Relaxed point defects in Mg2V2O7 (P21/c)

Each is one defect in a periodic cell, named by the atoms that it adds and removes. Nearby atoms may have rearranged, and its site needn't be the most stable one. Unless it was free, the lattice is the bulk crystal's, which may come from another functional.

One interstitial H atom (HMg16O56V16, charge -1), loosely relaxed in r2SCAN:
89
Lattice="-4.8514 0 -9.2894 6.6024 -8.3879 -0.0043 -6.6024 -8.3879 0.0043" pbc="T T T"
O -5.824 -5.224 -9.265
O -5.81 -13.614 -9.209
Mg -5.877 -11.576 -8.952
V -2.501 -10.561 -9.017
V -9.148 -10.544 -8.996
O 0.552 -9.558 -9.002
Mg -5.889 -3.2 -8.975
O -6.04 -9.5 -8.931
O -7.861 -11.47 -8.336
O -1.251 -11.532 -8.34
O -1.06 -7.268 -8.19
O -7.649 -7.299 -8.149
O -9.655 -9.437 -7.868
O -2.926 -9.438 -7.883
O -3.488 -13.754 -7.593
V 0.049 -8.699 -7.616
V -6.432 -8.556 -7.57
Mg -9.719 -7.448 -7.625
Mg -3.11 -7.449 -7.64
O -3.492 -5.384 -7.608
H 1.131 -6.556 -7.371
O 1.427 -7.444 -7.067
O -5.064 -7.725 -7
O -5.48 -3.538 -6.962
O -5.47 -11.898 -6.944
V -4.091 -12.717 -6.374
O -7.064 -9.572 -6.357
V -4.111 -4.367 -6.389
Mg -0.816 -11.661 -6.318
O -0.5 -9.627 -6.29
Mg -0.823 -3.267 -6.334
O -0.993 -13.65 -6.067
O -0.939 -5.27 -6.089
O -2.888 -11.465 -5.791
O -2.893 -3.11 -5.815
O -2.726 -15.699 -5.615
O -2.704 -7.302 -5.613
O -4.487 -13.672 -5.016
Mg -4.68 -7.367 -4.996
Mg 1.911 -7.347 -4.992
V -1.43 -6.368 -4.951
O -4.508 -5.308 -5.023
V -1.454 -14.76 -4.938
O 1.871 -9.38 -4.778
O -4.729 -9.396 -4.691
O -6.708 -7.377 -4.619
O -0.099 -7.379 -4.601
V -3.386 -10.404 -4.354
V -3.402 -2.016 -4.401
O -0.325 -11.488 -4.267
Mg -6.749 -9.411 -4.316
Mg -0.145 -9.419 -4.305
O -0.316 -3.086 -4.304
O -2.123 -9.466 -3.678
O -2.125 -1.089 -3.725
O -1.933 -13.691 -3.502
O -1.934 -5.288 -3.525
O -3.888 -3.119 -3.272
O -3.852 -11.52 -3.23
Mg -4.005 -13.515 -2.966
O -4.371 -7.198 -2.955
O 2.23 -7.204 -2.966
Mg -4.012 -5.117 -2.988
V -0.726 -12.432 -2.909
V -0.72 -4.034 -2.948
O 0.641 -4.871 -2.364
O 0.648 -13.261 -2.347
O -6.352 -9.057 -2.315
O 0.25 -9.062 -2.316
O -1.345 -11.408 -1.694
Mg -1.693 -9.331 -1.672
Mg 4.897 -9.317 -1.704
V -4.992 -8.216 -1.736
V 1.617 -8.224 -1.742
O -1.355 -3.028 -1.734
O -1.861 -7.337 -1.434
O 4.748 -7.336 -1.448
O 2.812 -9.492 -1.184
O -3.789 -9.476 -1.138
O -3.581 -5.276 -0.968
O 3.007 -5.267 -0.963
Mg 1.047 -13.59 -0.35
O -5.377 -7.271 -0.369
O 1.201 -7.287 -0.382
Mg 1.05 -5.221 -0.359
V -2.318 -6.227 -0.302
V 4.278 -6.226 -0.303
O 0.989 -3.188 -0.062
O 0.995 -11.564 -0.045

One interstitial H atom (HMg16O56V16, atomic moments summing to 0.9 μB), loosely relaxed in r2SCAN:
89
Lattice="-4.8514 0 -9.2894 6.6024 -8.3879 -0.0043 -6.6024 -8.3879 0.0043" pbc="T T T"
O -5.83 -13.607 -9.263
O -5.829 -5.224 -9.268
V -9.117 -10.578 -8.987
V -2.519 -10.567 -9.01
Mg -5.879 -3.188 -8.959
Mg -5.864 -11.57 -8.947
O -6.066 -9.501 -8.936
O 0.557 -9.503 -8.937
O -1.244 -11.508 -8.36
O -7.848 -11.519 -8.336
O -7.667 -7.3 -8.151
O -1.054 -7.306 -8.157
O -2.984 -9.468 -7.867
O -9.568 -9.442 -7.885
O -3.504 -13.791 -7.606
V -6.46 -8.557 -7.577
V 0.151 -8.567 -7.578
Mg -9.738 -7.453 -7.609
Mg -3.136 -7.471 -7.621
O -3.497 -5.388 -7.597
O -5.471 -11.908 -6.954
O -5.099 -7.713 -7.018
O 1.517 -7.74 -7.005
O -5.477 -3.538 -6.958
V -4.113 -12.77 -6.376
O -7.084 -9.57 -6.363
O -0.465 -9.586 -6.362
V -4.108 -4.362 -6.385
Mg -0.839 -11.674 -6.338
Mg -0.798 -3.281 -6.326
O -0.961 -13.669 -6.091
O -0.987 -5.273 -6.064
O -2.899 -11.572 -5.818
O -2.9 -3.105 -5.813
O -2.715 -15.694 -5.6
O -2.724 -7.318 -5.601
O -4.536 -13.708 -5.012
Mg 1.914 -7.37 -4.998
Mg -4.713 -7.34 -5.009
O -4.507 -5.292 -5.019
V -1.445 -14.749 -4.944
V -1.448 -6.381 -4.933
O -4.776 -9.353 -4.752
O 1.88 -9.405 -4.71
O -6.714 -7.369 -4.597
O -0.104 -7.385 -4.614
V -3.351 -10.26 -4.489
V -3.386 -2.03 -4.376
O -0.305 -11.492 -4.291
Mg -6.765 -9.401 -4.33
Mg -0.123 -9.422 -4.318
O -0.327 -3.093 -4.284
O -2.059 -9.448 -3.692
O -2.119 -1.09 -3.706
O -1.929 -13.669 -3.514
O -1.932 -5.298 -3.5
O -3.863 -11.519 -3.207
O -3.851 -3.132 -3.24
Mg -4.011 -13.519 -3.007
O -4.373 -7.209 -2.954
O 2.244 -7.216 -2.955
Mg -4.011 -5.122 -2.973
V -0.719 -12.421 -2.932
V -0.725 -4.037 -2.93
O 0.641 -13.259 -2.356
H -3.956 -10.996 -2.375
O 0.643 -4.862 -2.355
O -6.347 -9.057 -2.318
O 0.283 -9.066 -2.306
O -1.334 -11.402 -1.711
Mg -1.653 -9.32 -1.69
Mg 4.905 -9.326 -1.692
V -4.977 -8.24 -1.75
V 1.639 -8.229 -1.733
O -1.331 -3.015 -1.711
O -1.883 -7.346 -1.423
O 4.747 -7.333 -1.434
O -3.795 -9.589 -1.215
O 2.838 -9.488 -1.147
O -3.591 -5.281 -0.957
O 3.015 -5.28 -0.972
O -5.361 -7.311 -0.386
O 1.226 -7.292 -0.375
Mg 1.042 -5.233 -0.353
Mg 1.041 -13.612 -0.346
V -2.325 -6.226 -0.294
V 4.283 -6.225 -0.303
O 0.998 -11.575 -0.063
O 0.999 -3.197 -0.039

One interstitial H atom (HMg32O112V32, charge +1), loosely relaxed in r2SCAN:
177
Lattice="-13.2048 0 0.0086 -4.8514 8.3879 -9.2894 -4.8514 -8.3879 -9.2894" pbc="T T T"
O -21.057 -1.072 -17.165
O -14.45 -1.053 -17.15
Mg -21.199 0.914 -16.901
Mg -14.599 0.938 -16.889
V -17.908 -0.167 -16.847
V -11.308 -0.161 -16.844
O -16.547 0.669 -16.274
O -9.945 0.677 -16.279
O -18.529 -1.186 -15.636
O -11.924 -1.179 -15.633
O -20.97 -3.101 -15.081
O -14.369 -3.103 -15.081
O -20.783 1.092 -14.879
O -14.169 1.097 -14.872
Mg -16.141 1.018 -14.267
Mg -9.549 1.002 -14.278
O -15.976 3.094 -14.292
O -9.363 3.108 -14.287
V -19.504 2.018 -14.222
V -12.893 2.028 -14.211
O -16.194 -1.01 -13.971
O -9.596 -1.022 -13.985
O -18.166 1.015 -13.902
O -11.557 1.013 -13.884
V -8.251 -2.022 -13.655
O -18.387 -3.093 -13.565
O -11.784 -3.093 -13.56
V -14.856 -2.022 -13.646
Mg -18.209 -1.026 -13.592
Mg -11.61 -1.025 -13.585
O -13.583 -1.084 -12.984
O -6.979 -1.079 -12.996
O -13.382 3.116 -12.781
O -6.77 3.097 -12.776
O -15.318 -3.126 -12.511
O -8.71 -3.124 -12.517
O -15.332 5.26 -12.512
O -8.564 5.226 -12.345
Mg -15.471 -5.117 -12.247
Mg -8.868 -5.112 -12.247
V -18.786 -4.026 -12.203
V -12.183 -4.029 -12.2
O -15.845 1.197 -12.223
O -9.228 1.159 -12.242
Mg -8.898 3.175 -12.246
Mg -15.45 3.265 -12.246
V -18.788 4.346 -12.2
V -12.172 4.367 -12.205
H -7.809 5.329 -11.66
O -17.424 -4.861 -11.631
O -10.818 -4.863 -11.629
O -17.819 -0.656 -11.584
O -11.215 -0.674 -11.576
O -10.808 3.534 -11.631
O -17.419 3.559 -11.622
O -12.801 -3.009 -10.986
O -6.195 -3.005 -10.996
Mg -13.169 -0.93 -10.965
Mg -6.562 -0.93 -10.976
V -16.455 0.173 -11.008
V -9.849 0.154 -11.009
O -12.794 5.381 -10.993
O -6.338 5.387 -11.024
O -13.318 1.066 -10.7
O -6.715 1.067 -10.705
O -15.249 -1.087 -10.426
O -8.639 -1.094 -10.432
O -15.249 7.302 -10.437
O -8.62 7.298 -10.44
O -15.057 -5.289 -10.225
O -8.45 -5.272 -10.224
O -15.054 3.108 -10.228
O -8.448 3.109 -10.245
O -16.864 -7.29 -9.657
O -10.244 -7.284 -9.655
O -10.241 1.103 -9.657
V -13.777 -6.219 -9.564
V -7.177 -6.202 -9.56
Mg -17.03 -5.214 -9.632
Mg -10.426 -5.21 -9.622
O -16.857 1.105 -9.645
V -13.778 2.171 -9.565
V -7.175 2.171 -9.572
Mg -17.016 3.173 -9.601
Mg -10.424 3.175 -9.614
O -17.09 5.211 -9.351
O -17.071 -3.184 -9.313
O -10.465 -3.179 -9.323
O -5.839 3.194 -9.271
O -10.465 5.217 -9.333
O -12.441 -5.207 -9.234
O -5.839 -5.196 -9.226
O -12.44 3.184 -9.245
Mg -12.483 -3.172 -8.95
Mg -5.885 -3.164 -8.961
V -15.733 -2.169 -8.997
V -9.126 -2.171 -8.997
V -15.744 6.214 -9.011
V -9.135 6.231 -8.991
O -12.663 -1.101 -8.912
O -6.053 -1.097 -8.918
Mg -12.49 5.215 -8.944
Mg -5.894 5.217 -8.944
O -12.658 7.283 -8.919
O -6.048 7.284 -8.914
O -14.461 -3.108 -8.333
O -7.849 -3.107 -8.335
O -14.471 5.281 -8.347
O -7.862 5.289 -8.339
O -14.272 -7.299 -8.133
O -7.665 -7.298 -8.139
O -14.267 1.089 -8.131
O -7.653 1.095 -8.135
O -16.195 -1.073 -7.852
O -9.583 -1.063 -7.864
O -16.719 -5.384 -7.575
O -10.102 -5.378 -7.579
V -13.061 -0.167 -7.553
V -6.452 -0.169 -7.555
Mg -16.343 0.926 -7.598
Mg -9.743 0.93 -7.604
O -16.716 3.006 -7.57
O -10.105 3.01 -7.581
O -5.083 0.65 -6.972
O -11.696 0.665 -6.987
O -12.078 -3.524 -6.938
O -5.478 -3.531 -6.937
O -12.092 4.858 -6.942
O -5.491 4.862 -6.945
V -10.718 -4.361 -6.364
V -4.125 -4.367 -6.377
V -10.726 4.029 -6.367
V -4.126 4.034 -6.37
Mg -14.009 -3.257 -6.336
Mg -7.442 -3.266 -6.32
O -13.676 -1.191 -6.331
O -7.058 -1.194 -6.337
Mg -14.041 5.121 -6.323
Mg -7.438 5.122 -6.314
O -7.573 -5.256 -6.055
O -14.201 3.124 -6.057
O -7.585 3.127 -6.055
O -14.21 -5.238 -6.048
O -16.124 -3.073 -5.751
O -9.507 -3.106 -5.78
O -15.938 1.076 -5.567
O -9.32 1.088 -5.583
Mg -11.295 1.032 -4.983
Mg -4.708 1.062 -4.983
O -11.125 3.093 -5.005
O -4.525 3.105 -5.003
V -14.658 2.024 -4.919
V -8.048 2.024 -4.92
O -4.723 -1.057 -4.665
O -11.331 -1.006 -4.694
O -13.319 1.012 -4.591
O -6.706 1.006 -4.595
V -10.004 -2.027 -4.354
V -3.375 -2.006 -4.382
O -13.557 -3.092 -4.26
O -6.902 -3.08 -4.272
Mg -13.314 -1.015 -4.313
Mg -6.799 -1.008 -4.3
O -8.735 -1.091 -3.682
O -2.144 -1.074 -3.745
O -8.54 3.1 -3.49
O -1.939 3.103 -3.499
O -10.99 1.18 -2.933
O -4.371 1.177 -2.945
O -12.974 -0.684 -2.305
O -6.346 -0.673 -2.302
Mg -8.308 -0.924 -1.667
V -11.606 0.162 -1.725
V -4.99 0.169 -1.722
Mg -1.664 -0.858 -1.615
O -8.46 1.064 -1.409
O -1.854 1.097 -1.422
